Relaxed point defects in SrSbSe2F (P4/nmm)

Each is one defect in a periodic cell, named by the atoms that it adds and removes. Nearby atoms may have rearranged, and its site needn't be the most stable one. Unless it was free, the lattice is the bulk crystal's, which may come from another functional.

One interstitial Sb atom (F16Sb17Se32Sr16, charge +4, atomic moments summing to 0.6 μB), loosely relaxed in r2SCAN+rVV10:
81
Lattice="8.1648 8.1648 0 -8.1648 8.1648 0 0 0 14.3184" pbc="T T T"
F 1.021 3.063 0.001
F -1.017 5.101 0.006
F 1.027 7.148 -0.001
F 5.101 7.149 0
F 7.136 9.185 0.007
F 1.028 11.224 -0.001
F 5.101 11.222 -0.001
F -1.016 13.269 0.006
F 1.021 15.306 -0.001
Sr 1.001 1.019 1.4
Sr -3.057 5.087 1.399
Sr 1.021 5.115 1.399
Sr 5.107 5.118 1.397
Sr -3.044 9.185 1.387
Sr 1.036 9.186 1.406
Sr 5.098 9.186 1.421
Sr 1.022 13.255 1.399
Se -1.013 3.051 2.746
Se 3.067 3.081 2.666
Se -5.098 7.125 2.662
Se -1.03 7.141 2.687
Se 3.053 7.141 2.733
Se 7.15 7.153 2.749
Se -1.03 11.23 2.69
Se 3.053 11.229 2.735
Sb 3.053 3.396 5.115
Sb -5.113 6.813 5.111
Sb -1.118 3.015 5.241
Sb -1.089 7.166 5.178
Sb 2.985 7.223 5.23
Sb 7.044 7.192 5.245
Sb -1.091 11.21 5.182
Sb 2.982 11.15 5.232
Se 0.862 1.02 5.342
Se -2.819 9.186 5.408
Se 1.2 5.172 5.608
Se -2.987 5.29 5.606
Se 1.207 9.188 5.614
Se 5.275 9.187 5.608
Se -2.988 13.084 5.617
Se 1.2 13.2 5.615
Sb -5.215 9.187 7.159
Se -1.08 2.956 8.704
Se -1.212 7.157 8.676
Se 2.933 7.211 8.7
Se 7.085 7.234 8.71
Se -1.207 11.22 8.684
Se 2.942 11.152 8.702
Se 2.998 3.335 8.879
Se -5.162 6.865 8.875
Sb -3.008 5.161 9.108
Sb 1.126 5.251 9.093
Sb 1.184 9.182 9.099
Sb 5.167 9.182 9.085
Sb 1.132 13.116 9.093
Sb -3.013 13.212 9.118
Sb 0.639 1.015 9.238
Sb -2.783 9.187 9.201
Se -3.046 5.128 11.598
Se 1.023 5.123 11.576
Se 1.042 9.185 11.59
Se 5.141 9.183 11.571
Se -3.048 13.242 11.606
Se 1.023 13.249 11.575
Se 0.991 1.02 11.674
Se -3.058 9.185 11.654
Sr -1.029 3.074 12.943
Sr 3.062 3.085 12.927
Sr -5.102 7.12 12.926
Sr -1.004 7.142 12.934
Sr 3.063 7.152 12.92
Sr -1.004 11.229 12.934
Sr 3.065 11.219 12.919
Sr -1.029 15.296 12.943
F 3.065 5.114 14.313
F -3.065 7.141 14.313
F -5.111 9.185 14.315
F -1.006 9.186 14.317
F 3.077 9.186 14.315
F -3.065 11.229 14.314
F 3.066 13.256 14.312

F in place of one Sr atom (F17Sb16Se32Sr15, charge -1), loosely relaxed in r2SCAN+rVV10:
80
Lattice="8.1648 8.1648 0 -8.1648 8.1648 0 0 0 14.3184" pbc="T T T"
F 3.128 5.055 0.045
F 3.208 9.18 0.007
F -0.981 13.208 0.009
F 5.172 7.124 0.072
Sr -2.904 5.042 1.231
Sr 1.139 9.177 1.33
Sr 0.939 4.849 1.423
Sr -3.027 9.16 1.35
Sr 1.098 13.277 1.385
Sr 5.389 9.311 1.463
Sr -3.005 13.242 1.464
F -1.16 3.509 2.005
Se -0.866 7.202 2.503
Se -5.108 11.072 2.637
Se -4.931 7 2.668
Se 3.137 7.162 2.668
Se -0.949 11.189 2.675
Se 3.119 11.196 2.738
Se -0.866 15.352 2.699
Se -2.258 4.573 4.225
Sb -0.934 6.938 4.993
Sb -5.222 7.135 5.103
Sb -5.036 11.119 5.112
Sb 2.947 7.114 5.162
Sb 2.808 11 5.24
Sb -1.092 11.187 5.186
Sb -1.008 15.252 5.172
Se 1.154 5.189 5.319
Se 1.079 1.302 5.485
Se -3.275 8.92 5.514
Se 0.907 8.942 5.537
Se 5.499 9.177 5.521
Se -2.84 13.35 5.509
Se 0.917 12.814 5.597
Se -3.692 5.018 6.01
Sb -0.888 2.905 6.053
Se 2.885 7.116 8.627
Se 2.906 2.996 8.664
Se -5.224 7.014 8.67
Se -1.196 7.072 8.683
Se 6.993 7.057 8.722
Se 2.892 11.143 8.717
Se -1.186 11.191 8.67
Se -1.177 2.911 9.009
Sb 1.198 5.071 9.027
Sb -6.935 9.102 9.047
Sb -2.904 9.148 9.021
Sb 5.213 9.028 9.092
Sb 1.156 9.14 9.05
Sb -2.917 13.219 9.064
Sb 1.164 13.169 9.055
Sb -2.909 5.099 9.173
Se 1.12 5.086 11.521
Se -7.06 9.12 11.54
Se -2.987 9.155 11.521
Se 1.114 9.147 11.571
Se 5.13 9.094 11.589
Se -2.996 13.239 11.583
Se 1.093 13.227 11.558
Se -2.996 5.093 11.654
Sr -0.921 7.151 12.837
Sr -0.913 2.986 12.893
Sr -5.067 7.143 12.947
Sr -5.042 11.179 12.932
Sr -0.964 11.216 12.879
Sr 3.12 11.182 12.859
Sr 3.149 7.086 13
Sr -0.941 15.287 12.979
F 1.092 3.152 14.118
F -0.92 5.123 14.129
F -2.951 7.12 14.242
F -4.844 9.159 14.154
F 7.094 9.163 14.173
F 5.141 11.186 14.212
F 1.09 15.09 14.18
F -5.013 5.031 14.28
F 1.089 7.093 14.287
F -0.934 9.182 14.251
F -2.966 11.234 14.303
F 1.092 11.214 14.265

F in place of one Sr atom (F17Sb16Se32Sr15, charge -3), relaxed in r2SCAN+rVV10:
80
Lattice="8.1648 8.1648 0 -8.1648 8.1648 0 0 0 14.3184" pbc="T T T"
F 3.108 5.149 0.009
F -1.014 5.153 0.042
F -2.982 7.118 0.038
F 1.04 7.158 0.005
F -0.976 9.177 0.007
F 3.093 9.187 0.025
F -2.983 11.242 0.006
F 1.041 11.23 0.021
F -3.017 3.09 0.066
F -5.054 5.125 0.072
F -1.196 15.128 0.969
Sr -2.915 13.388 1.299
Sr 1.08 5.084 1.442
Sr 5.399 9.029 1.374
Sr -3.048 9.216 1.441
Sr 1.086 9.22 1.435
Sr 0.883 13.543 1.375
Sr -3.029 5.104 1.504
Se -0.886 3.007 2.696
Se -5.122 7.233 2.673
Se -0.96 7.177 2.712
Se 3.167 7.173 2.71
Se 3.109 11.238 2.704
Se -5.008 11.291 2.677
Se -0.947 11.294 2.715
Se -0.996 15.311 3.364
Sb -0.89 3.058 5.18
Sb -5.032 7.183 5.151
Sb -0.888 7.164 5.238
Sb 3.252 7.16 5.236
Sb -4.976 11.254 5.159
Sb -0.904 11.288 5.24
Sb 3.202 11.26 5.216
Se -3.257 9.197 5.541
Se -3.251 5.146 5.56
Se 0.842 5.141 5.55
Se 0.828 9.219 5.562
Se 4.924 5.125 5.707
Se 4.941 9.215 5.659
Se 0.91 1.152 5.806
Se 0.9 13.191 5.777
Sb -0.807 15.352 5.768
Se 2.886 3.09 8.72
Se -1.218 7.144 8.713
Se -5.292 7.165 8.743
Se 2.881 7.165 8.747
Se 2.884 11.216 8.704
Se -1.208 3.085 8.764
Se -1.203 11.246 8.777
Sb 1.141 5.111 9.038
Sb -2.944 9.191 9.038
Sb 1.145 9.201 9.044
Sb -2.95 5.112 9.079
Sb -7.009 9.23 9.117
Sb 5.225 9.201 9.126
Sb 1.162 13.256 9.095
Se 6.975 7.151 9.198
Sb -2.945 13.282 9.153
Se -3.033 5.121 11.604
Se 1.027 5.112 11.552
Se -7.077 9.23 11.618
Se -3.036 9.165 11.551
Se 1.05 9.199 11.573
Se 5.049 9.271 11.616
Se 1.101 13.223 11.597
Se -3.107 13.208 11.652
Sr 3.001 7.159 12.827
Sr -0.988 11.15 12.825
Sr -0.976 3.112 12.93
Sr -0.999 7.142 12.935
Sr -5.037 7.167 12.934
Sr -0.992 15.33 12.923
Sr -5.099 11.205 13.026
Sr 3.097 11.255 13.04
F 1.12 15.19 14.047
F -1.106 1.109 14.054
F 4.914 7.179 14.105
F -0.961 13.06 14.115
F 1.034 3.301 14.198
F -4.833 9.172 14.201

F in place of one Sr atom (F17Sb16Se32Sr15, charge -2, atomic moments summing to 0.7 μB), relaxed in r2SCAN+rVV10:
80
Lattice="8.1648 8.1648 0 -8.1648 8.1648 0 0 0 14.3184" pbc="T T T"
F -3.034 3.096 0.05
F -1.021 5.15 0.036
F 3.12 5.151 0
F -2.99 7.122 0.037
F 3.102 9.19 0.013
F 1.044 11.24 0.007
F -5.053 5.107 0.057
F -1.098 15.116 1.167
Sr -2.934 13.36 1.324
Sr 1.072 5.08 1.417
Sr 5.318 9.088 1.384
Sr -3.068 9.217 1.422
Sr 1.071 9.217 1.41
Sr 0.922 13.47 1.364
Sr -3.041 5.11 1.488
Se -0.88 2.986 2.678
Se -0.974 7.176 2.705
Se 3.122 7.169 2.702
Se -5.192 7.257 2.69
Se 3.103 11.233 2.706
Se -5.021 11.288 2.682
Se -0.956 11.284 2.715
Se 6.848 7.134 3.503
Sb -0.909 3.081 5.149
Sb -4.974 7.178 5.159
Sb -0.891 7.166 5.226
Sb 3.219 7.16 5.216
Sb -4.955 11.264 5.156
Sb -0.907 11.273 5.232
Sb 3.203 11.26 5.22
Se -3.233 5.122 5.541
Se 0.845 5.135 5.544
Se -3.229 9.23 5.543
Se 4.925 5.12 5.641
Se 0.84 9.205 5.559
Se 4.925 9.239 5.601
Se 0.936 1.156 5.789
Se 0.923 13.213 5.75
Sb -0.647 15.369 5.874
Se -1.213 3.083 8.741
Se 2.894 3.088 8.734
Se -1.203 7.142 8.712
Se 2.892 7.156 8.719
Se -1.211 11.239 8.75
Se 2.889 11.212 8.71
Se -5.287 7.162 8.752
Sb 1.14 5.112 9.047
Se 6.958 7.153 9.041
Sb -2.931 9.186 9.041
Sb -2.94 5.115 9.077
Sb -7.001 9.219 9.142
Sb 1.142 9.192 9.055
Sb 5.211 9.23 9.106
Sb -2.957 13.252 9.119
Sb 1.167 13.257 9.109
Se -3.031 9.174 11.549
Se -3.027 5.112 11.599
Se 1.04 5.116 11.555
Se -7.095 9.207 11.634
Se 1.063 9.196 11.58
Se 5.095 9.234 11.602
Se -3.059 13.249 11.622
Se 1.083 13.252 11.606
Sr 3.037 7.157 12.846
Sr -0.988 11.165 12.824
Sr -0.974 3.102 12.938
Sr -0.999 7.144 12.925
Sr -5.032 7.168 12.929
Sr -5.089 11.216 12.991
Sr 3.101 11.25 12.993
Sr -0.969 15.34 13.028
F 7.033 9.278 14.117
F -0.98 13.088 14.141
F 1.146 15.176 14.094
F 1.047 3.292 14.183
F 4.972 7.166 14.17
F -4.844 9.185 14.184
F 1.044 7.158 14.31
F -0.987 9.185 14.316
F -2.987 11.251 14.314

F in place of one Sb atom (F17Sb15Se32Sr16, charge -2), relaxed in r2SCAN+rVV10:
80
Lattice="8.1648 8.1648 0 -8.1648 8.1648 0 0 0 14.3184" pbc="T T T"
Sr -3.037 5.104 1.415
Sr 1.049 5.086 1.385
Sr -7.118 9.184 1.421
Sr -3.057 9.184 1.383
Sr 1.052 9.184 1.372
Sr 5.147 9.184 1.394
Sr -3.035 13.265 1.415
Sr 1.05 13.281 1.386
Se -0.986 3.057 2.74
Se -5.083 7.148 2.744
Se 3.083 7.148 2.701
Se -0.987 7.154 2.698
Se -5.082 11.223 2.742
Se -0.987 11.22 2.703
Se 3.083 11.222 2.703
Se -0.984 15.314 2.74
Sb -0.916 7.149 5.242
Sb 3.177 7.146 5.242
Sb -0.914 11.232 5.246
Sb 3.174 11.232 5.244
Sb -0.896 3.049 5.3
Sb -5.009 7.154 5.308
Sb -5.01 11.226 5.305
Sb -0.898 15.332 5.3
Se -3.272 5.115 5.536
Se 4.894 5.103 5.532
Se 0.81 9.191 5.55
Se 4.898 9.193 5.535
Se 0.814 5.118 5.56
Se -3.274 9.195 5.572
Se 0.815 13.274 5.558
Se 0.805 1.027 5.717
Se -1.115 3.149 8.744
Se 2.927 3.129 8.737
Se -5.24 7.08 8.741
Se 7.052 7.056 8.742
Se -1.276 7.201 8.712
Se 2.942 7.179 8.742
Se -1.274 11.168 8.717
Se 2.942 11.186 8.742
Sb 1.167 5.005 9.049
Sb -3.056 5.147 8.989
Sb 5.422 9.186 9.033
Sb -3.054 13.223 8.988
Sb 1.167 13.366 9.048
Sb -3.079 9.185 9.059
Sb 1.185 9.184 9.06
F 0.874 1.024 9.864
Se -3.036 5.113 11.564
Se 1.058 5.111 11.604
Se -7.126 9.186 11.646
Se -3.028 9.184 11.611
Se 1.06 9.184 11.605
Se 5.162 9.185 11.581
Se -3.037 13.256 11.563
Se 1.059 13.257 11.603
Sr -1.008 3.082 12.845
Sr -5.058 7.119 12.832
Sr 3.107 7.138 12.846
Sr -5.057 11.249 12.833
Sr 3.106 11.229 12.847
Sr -1.008 15.286 12.844
Sr -0.996 7.138 12.851
Sr -0.996 11.23 12.851
F -0.973 1.018 14.3
F 1.052 3.035 14.285
F -3.028 3.065 14.316
F -5.068 5.101 14.316
F -0.998 5.103 14.315
F 3.098 5.102 14.316
F -3.037 7.14 14.312
F 1.056 7.136 14.298
F 5.137 7.136 14.314
F -7.113 7.166 14.286
F -5.11 9.183 14.272
F -0.997 9.184 14.304
F 3.107 9.182 14.3
F -3.035 11.228 14.312
F 1.055 11.23 14.298
F -0.997 13.263 14.315

F in place of one Sb atom (F17Sb15Se32Sr16, charge -4), loosely relaxed in r2SCAN+rVV10:
80
Lattice="8.1648 8.1648 0 -8.1648 8.1648 0 0 0 14.3184" pbc="T T T"
F -1.079 5.135 0.01
F 2.999 5.123 0.01
F 5.024 7.148 0.025
F 2.99 9.189 0.004
F 5.026 11.226 0.025
F -1.081 13.241 0.01
F 3.001 13.253 0.009
F 0.96 3.174 0.084
F -5.073 9.186 0.073
F 6.978 9.186 0.102
F 0.961 15.198 0.083
Sr 0.958 1.021 1.23
Sr -3.113 5.106 1.387
Sr 0.96 5.133 1.44
Sr 5.051 5.103 1.389
Sr -3.107 9.187 1.421
Sr 0.945 9.187 1.379
Sr 0.959 13.241 1.441
Sr 5.032 9.186 1.451
Se 3.004 3.049 2.734
Se -1.076 7.148 2.74
Se -5.159 7.155 2.734
Se 3.016 7.151 2.722
Se -1.078 11.222 2.741
Se 3.017 11.218 2.723
Se -1.044 3.054 2.758
Se 7.121 7.154 2.761
Sb -1.068 3.053 5.332
Sb 2.958 3.054 5.283
Sb -5.209 7.149 5.284
Sb -1.138 7.14 5.312
Sb 2.97 7.145 5.286
Sb 7.098 7.152 5.338
Sb -1.138 11.225 5.314
Sb 2.97 11.216 5.285
Se 1.241 5.116 5.528
Se -2.86 9.181 5.54
Se 1.24 13.246 5.525
Se -2.831 5.073 5.572
Se 1.243 9.181 5.559
Se 5.35 9.181 5.594
Se -2.825 13.295 5.562
Se -6.882 9.187 5.765
Se 3.229 3.565 8.566
Se -4.934 6.638 8.572
Se -0.626 3 8.684
Se -1.004 7.238 8.73
Se 3.405 7.273 8.683
Se -1.005 11.134 8.726
Se 3.408 11.109 8.688
Se -0.624 15.36 8.674
Sb -2.967 4.926 9
Sb 0.91 5.058 9.004
Sb 5.193 5.281 8.994
Sb -3.896 9.185 9.022
Sb 0.731 9.191 9.031
Sb 0.906 13.317 9.005
Sb 5.254 9.177 9.085
F -5.85 9.184 9.287
Se -3.21 9.189 11.516
Se -3.109 5.065 11.581
Se 0.96 5.142 11.575
Se 5.049 5.148 11.576
Se 0.933 9.183 11.599
Se 5.027 9.183 11.633
Se 0.96 13.236 11.577
Se 0.914 1.022 11.894
Sr 2.937 3.023 12.836
Sr -1.122 7.139 12.816
Sr -5.227 7.188 12.835
Sr -1.122 11.238 12.813
Sr -1.038 3.024 12.868
Sr 3.003 7.138 12.859
Sr 7.126 7.184 12.87
Sr 3.004 11.236 12.858
F -3.123 7.145 14.307
F 0.939 7.158 14.307
F -1.103 9.191 14.29
F -3.125 11.233 14.307
F 0.939 11.22 14.305

F in place of one Sb atom (F17Sb15Se32Sr16, charge -1, atomic moments summing to 0.7 μB), relaxed in r2SCAN+rVV10:
80
Lattice="8.1648 8.1648 0 -8.1648 8.1648 0 0 0 14.3184" pbc="T T T"
Sr -3.035 5.103 1.41
Sr 1.05 5.089 1.384
Sr -7.122 9.189 1.418
Sr -3.053 9.19 1.384
Sr 1.051 9.187 1.39
Sr 5.149 9.188 1.395
Sr -3.033 13.27 1.416
Sr 1.044 13.283 1.392
Se -0.985 3.061 2.726
Se 3.088 7.148 2.693
Se -5.077 7.151 2.722
Se -0.992 7.152 2.689
Se -5.081 11.225 2.732
Se -0.992 11.224 2.694
Se 3.087 11.23 2.699
Se -0.981 15.32 2.741
Sb 3.171 7.146 5.224
Sb -0.92 7.152 5.222
Sb -0.918 11.235 5.228
Sb 3.176 11.229 5.235
Sb -0.901 3.051 5.272
Sb -5.012 7.161 5.264
Sb -5.018 11.231 5.282
Sb -0.894 15.325 5.292
Se 4.886 5.103 5.544
Se 4.896 9.19 5.536
Se -3.28 5.121 5.56
Se 0.805 5.12 5.563
Se -3.283 9.197 5.581
Se 0.804 9.196 5.551
Se 0.814 13.267 5.562
Se 0.797 1.028 5.712
Se -1.229 3.137 8.736
Se 2.95 7.127 8.74
Se -1.316 7.234 8.705
Se 3.081 10.98 8.725
Se -1.253 11.166 8.717
Se 2.956 3.174 8.756
Se -5.201 7.017 8.761
Se -0.954 15.082 8.755
Sb -3.064 5.233 9.031
Sb -3.008 13.198 9.006
Sb 1.199 5.074 9.065
Sb 1.202 9.134 9.071
Sb -3.107 9.234 9.083
Sb 5.292 9.303 9.051
Sb 1.065 13.393 9.075
F 0.943 1.003 9.812
Se -3.05 5.12 11.573
Se 1.056 5.128 11.604
Se -7.128 9.188 11.605
Se -3.03 9.185 11.618
Se 1.064 9.177 11.602
Se 5.14 9.198 11.59
Se 1.051 13.25 11.61
Se -3.03 13.252 11.565
Sr -1.006 3.08 12.844
Sr -5.062 11.249 12.842
Sr -1.007 15.29 12.845
Sr -5.07 7.131 12.857
Sr -0.994 7.144 12.872
Sr 3.107 7.139 12.871
Sr -0.998 11.229 12.873
Sr 3.099 11.223 12.873
F -0.971 1.02 14.281
F 1.049 3.036 14.273
F -3.025 3.069 14.307
F -5.074 5.103 14.31
F -0.997 5.101 14.302
F 3.099 5.101 14.313
F -3.039 7.142 14.308
F 1.055 7.141 14.302
F 5.142 7.142 14.307
F -7.118 7.169 14.285
F -5.11 9.189 14.274
F -0.995 9.185 14.303
F 3.103 9.183 14.308
F -3.038 11.232 14.311
F 1.052 11.23 14.3
F -0.998 13.268 14.313

F in place of one Sb atom (F17Sb15Se32Sr16, charge -3, atomic moments summing to 0.6 μB), loosely relaxed in r2SCAN+rVV10:
80
Lattice="8.1648 8.1648 0 -8.1648 8.1648 0 0 0 14.3184" pbc="T T T"
F 0.965 3.092 0.026
F -1.068 5.122 -0.001
F 3.019 5.116 0.002
F 5.057 7.143 0.005
F -5.131 9.189 0.045
F 7.095 9.189 0.013
F 5.056 11.232 0.004
F -1.067 13.255 0
F 3.02 13.26 0.001
F 0.965 15.284 0.026
Sr 0.975 1.022 1.387
Sr -3.099 5.106 1.403
Sr 0.974 5.11 1.408
Sr 5.067 5.103 1.403
Sr -3.105 9.187 1.404
Sr 0.965 9.188 1.367
Sr 5.074 9.186 1.395
Sr 0.974 13.264 1.408
Se 3.017 3.061 2.733
Se -5.147 7.145 2.731
Se -1.062 7.15 2.73
Se 3.027 7.155 2.702
Se -1.061 11.222 2.73
Se 3.026 11.213 2.701
Se -1.049 3.054 2.752
Se 7.117 7.155 2.754
Sb -1.089 3.05 5.325
Sb 2.951 3.057 5.295
Sb -5.214 7.143 5.292
Sb -1.143 7.147 5.296
Sb 2.96 7.147 5.258
Sb 7.077 7.155 5.327
Sb -1.141 11.222 5.296
Sb 2.961 11.219 5.258
Se 1.22 5.113 5.526
Se 1.221 9.182 5.548
Se 1.221 13.254 5.525
Se -2.845 5.073 5.558
Se -2.872 9.184 5.554
Se 5.327 9.184 5.598
Se -2.845 13.294 5.557
Se -6.896 9.185 5.748
Se 3.187 3.532 8.579
Se -4.98 6.67 8.574
Se -0.681 3.011 8.749
Se -1.034 7.244 8.741
Se 3.364 7.259 8.705
Se -1.032 11.123 8.738
Se 3.365 11.105 8.704
Se -0.688 15.358 8.754
Sb -2.996 4.939 8.984
Sb 0.882 5.06 9.02
Sb 5.165 5.261 8.982
Sb 0.705 9.188 9.04
Sb 0.881 13.306 9.018
Sb -3.911 9.184 9.086
Sb 5.205 9.19 9.074
F -5.848 9.179 9.605
Se -3.119 5.076 11.569
Se 0.981 5.124 11.589
Se 5.046 5.132 11.567
Se -3.19 9.188 11.561
Se 0.954 9.184 11.6
Se 5.053 9.185 11.632
Se 0.983 13.248 11.588
Se 0.922 1.023 11.778
Sr -1.069 3.08 12.843
Sr -1.093 7.141 12.816
Sr 3.016 7.142 12.845
Sr 7.097 7.13 12.844
Sr -1.093 11.235 12.815
Sr 3.016 11.232 12.844
Sr 2.996 3.062 12.863
Sr -5.169 7.149 12.863
F -3.108 7.141 14.307
F 0.961 7.147 14.298
F -1.088 9.189 14.287
F 3.016 9.188 14.305
F -3.108 11.235 14.307
F 0.962 11.23 14.297

Se in place of one F atom (F15Sb16Se33Sr16, charge -1), relaxed in r2SCAN+rVV10:
80
Lattice="8.1648 8.1648 0 -8.1648 8.1648 0 0 0 14.3184" pbc="T T T"
Se -5.052 9.187 -0.001
F -0.979 9.183 0.046
F 7.096 9.185 0.022
F -1.016 13.272 -0.001
Sr -3.069 5.11 1.404
Sr 1.038 5.082 1.39
Sr 5.094 5.092 1.405
Sr 1.046 9.184 1.432
Sr 5.082 9.184 1.428
Sr 1.038 13.286 1.389
Sr 0.843 1.019 1.585
Sr -2.852 9.185 1.669
Se 3.058 7.134 2.727
Se 7.077 7.098 2.744
Se -5.112 7.17 2.747
Se -5.113 11.197 2.745
Se 3.055 11.235 2.724
Se -1.085 3.103 2.751
Se -0.936 7.065 2.759
Se -0.933 11.303 2.759
Sb 2.953 3.077 5.25
Sb 2.949 11.224 5.248
Sb -1.131 3.052 5.274
Sb -5.211 7.113 5.251
Sb -1.119 7.132 5.281
Sb 2.951 7.134 5.251
Sb 7.034 7.14 5.268
Sb -1.118 11.226 5.28
Se -2.849 9.179 5.487
Se -2.855 5.106 5.604
Se 1.224 5.109 5.616
Se -6.947 9.18 5.557
Se 1.229 9.178 5.572
Se 5.308 9.176 5.578
Se 1.224 13.246 5.614
Se -2.852 13.254 5.596
Se -1.223 3.049 8.708
Se -1.235 7.139 8.705
Se 2.849 7.16 8.747
Se 6.942 7.158 8.704
Se -1.235 11.238 8.702
Se 2.852 11.21 8.744
Se 2.848 3.084 8.797
Se -5.318 7.125 8.794
Sb -2.95 5.099 9.027
Sb 1.119 5.118 9.039
Sb -2.951 13.276 9.024
Sb 1.122 13.253 9.039
Sb -7.056 9.186 9.075
Sb -2.942 9.188 9.069
Sb 1.118 9.187 9.071
Sb 5.215 9.186 9.057
Se -3.001 5.037 11.549
Se 5.16 5.171 11.547
Se 0.953 5.185 11.559
Se -7.124 9.183 11.579
Se -3.098 9.185 11.569
Se 1.008 9.185 11.594
Se 5.115 9.182 11.581
Se 0.954 13.181 11.558
Sr 3.05 3.26 12.693
Sr -5.114 6.945 12.698
Sr -1.013 3.05 12.906
Sr -1.046 7.158 12.924
Sr 3.057 7.167 12.875
Sr 7.152 7.152 12.908
Sr -1.048 11.21 12.923
Sr 3.059 11.201 12.875
F 0.912 3.164 14.302
F -1.014 5.096 14.317
F 3.066 5.155 14.283
F -2.959 7.006 14.309
F 1.027 7.156 14.315
F 5.085 7.154 14.311
F 3.066 9.184 14.314
F 1.027 11.212 14.313
F 5.087 11.212 14.31
F -2.958 11.361 14.312
F 3.067 13.212 14.284
F 0.914 15.205 14.303

Se in place of one Sr atom (F16Sb16Se33Sr15, charge +1, atomic moments summing to 0.7 μB), relaxed in r2SCAN+rVV10:
80
Lattice="8.1648 8.1648 0 -8.1648 8.1648 0 0 0 14.3184" pbc="T T T"
F -3.095 3.096 0.015
F -5.087 5.088 0.012
F -1.067 5.123 0.018
F 3.078 5.12 0.011
F -3.06 7.117 0.009
F 5.07 7.112 0.015
F -3.06 11.256 0.009
F -1.068 13.25 0.018
Sr -3.081 5.11 1.399
Sr 1.009 5.088 1.366
Sr 5.083 5.096 1.399
Sr -3.094 9.186 1.373
Sr 1.008 9.186 1.383
Sr 5.102 9.186 1.369
Sr 1.008 13.283 1.366
Se 0.946 1.015 2.629
Se -1.04 7.123 2.718
Se 3.07 7.13 2.726
Se -1.039 11.244 2.719
Se 3.072 11.245 2.727
Se -0.854 2.872 2.786
Se 2.883 2.905 2.759
Se -5.283 7.294 2.763
Se 7.31 7.333 2.788
Sb -1.012 7.144 5.24
Sb 3.049 7.164 5.247
Sb -1.013 11.225 5.24
Sb 3.05 11.204 5.247
Sb -5.084 7.128 5.34
Sb -5.082 11.238 5.334
Sb -1.025 3.079 5.409
Se -3.033 5.087 5.435
Se -3.032 13.285 5.439
Sb -1.026 15.287 5.412
Se -3.053 9.183 5.549
Se 1.035 9.185 5.519
Se 5.115 9.181 5.547
Se 1.026 5.069 5.556
Se 1.022 13.301 5.555
Se -7.112 9.184 5.778
Se -1.035 3.055 8.631
Se 3.043 3.062 8.645
Se -5.125 7.143 8.64
Se 7.13 7.152 8.627
Se -1.026 7.147 8.671
Se 3.058 7.14 8.674
Se -1.028 11.225 8.672
Se 3.058 11.234 8.668
Sb -3.067 5.101 9.047
Sb 1.03 5.127 9.021
Sb 5.097 5.108 9.046
Sb -3.022 9.186 9.019
Sb 1.008 9.185 9.035
Sb 5.066 9.186 9.01
Sb 1.027 13.25 9.021
Sb -7.133 9.186 9.068
Se 1.013 5.095 11.53
Se -3.077 9.191 11.529
Se 1.009 9.189 11.55
Se 5.11 9.188 11.522
Se 1.013 13.281 11.53
Se 1.006 1.023 11.564
Se -3.067 5.105 11.554
Se 5.098 5.105 11.554
Sr -1.013 3.038 12.95
Sr 3.019 3.035 12.947
Sr -1.04 7.142 12.874
Sr 3.055 7.141 12.871
Sr -5.146 7.174 12.948
Sr 7.151 7.169 12.948
Sr -1.04 11.233 12.874
Sr 3.054 11.234 12.87
F 1.002 3.23 14.212
F -4.952 9.187 14.218
F 6.957 9.185 14.214
F 1.001 15.141 14.212
F 1.009 7.146 14.286
F -1.035 9.187 14.294
F 3.05 9.187 14.289
F 1.008 11.228 14.286

Sr in place of one F atom (F15Sb16Se32Sr17, charge +3), loosely relaxed in r2SCAN+rVV10:
80
Lattice="8.1648 8.1648 0 -8.1648 8.1648 0 0 0 14.3184" pbc="T T T"
F -1.029 5.097 -0.001
F -3.369 7.452 0.006
F -3.367 10.911 0.007
F -1.028 13.267 -0.001
F -0.96 1.016 0.208
F -1.087 9.183 0.214
Sr 1.091 5.032 1.295
Sr 5.03 5.032 1.304
Sr -3.135 5.167 1.304
Sr 1.091 13.332 1.297
Sr 1.082 9.183 1.451
Sr 5.044 9.182 1.454
Sr 0.624 1.016 2.142
Sr -2.674 9.183 2.134
Se 3.065 7.063 2.684
Se -5.1 7.227 2.679
Se -5.104 11.136 2.678
Se 3.071 11.3 2.684
Se -1.164 3.24 2.756
Se -0.857 6.977 2.754
Se -0.856 11.388 2.754
Se -1.166 15.124 2.757
Sb 3.189 7.131 5.209
Sb 3.19 11.235 5.209
Sb -0.955 3.112 5.289
Sb -0.831 7.098 5.297
Sb -4.967 7.158 5.252
Sb -4.968 11.205 5.251
Sb -0.829 11.265 5.297
Sb -0.956 15.255 5.289
Se 0.768 1.016 5.453
Se -3.221 9.181 5.529
Se 4.897 9.183 5.52
Se -3.275 5.131 5.571
Se 0.853 5.057 5.634
Se 4.893 5.066 5.569
Se 0.877 9.183 5.562
Se 0.851 13.309 5.637
Se -0.806 3.051 8.712
Se -0.877 7.197 8.695
Se -0.874 11.171 8.691
Se -0.805 15.315 8.711
Se -4.915 7.078 8.838
Se 3.256 7.172 8.762
Se 3.257 11.193 8.759
Se -4.918 11.293 8.835
Sb 0.918 1.016 9.037
Sb -3.145 5.014 9.014
Sb 0.838 5.171 9.025
Sb 5.018 5.184 9.011
Sb 0.843 13.195 9.023
Sb -3.242 9.183 9.095
Sb 0.87 9.182 9.105
Sb 5 9.183 9.092
Se -2.893 4.944 11.547
Se -2.891 13.42 11.543
Se 0.834 5.257 11.567
Se -7.072 9.185 11.609
Se 0.915 9.18 11.633
Se 5.173 9.184 11.616
Se 0.837 13.107 11.565
Se -3.17 9.183 11.667
Sr 3.058 3.46 12.172
Sr -5.108 6.741 12.175
Sr 3.064 7.204 12.856
Sr 3.064 11.161 12.857
Sr -0.953 2.985 13.009
Sr -1.096 7.211 13.024
Sr 7.212 7.214 13.008
Sr -1.094 11.155 13.023
F 3.061 5.043 14.104
F -5.107 5.156 14.105
F 1.353 2.739 14.3
F -3.056 3.056 14.315
F 1.027 7.143 14.312
F 5.108 7.144 14.314
F -6.813 7.458 14.301
Sr -5.095 9.182 14.31
F 3.061 9.182 14.314
F 1.027 11.223 14.312
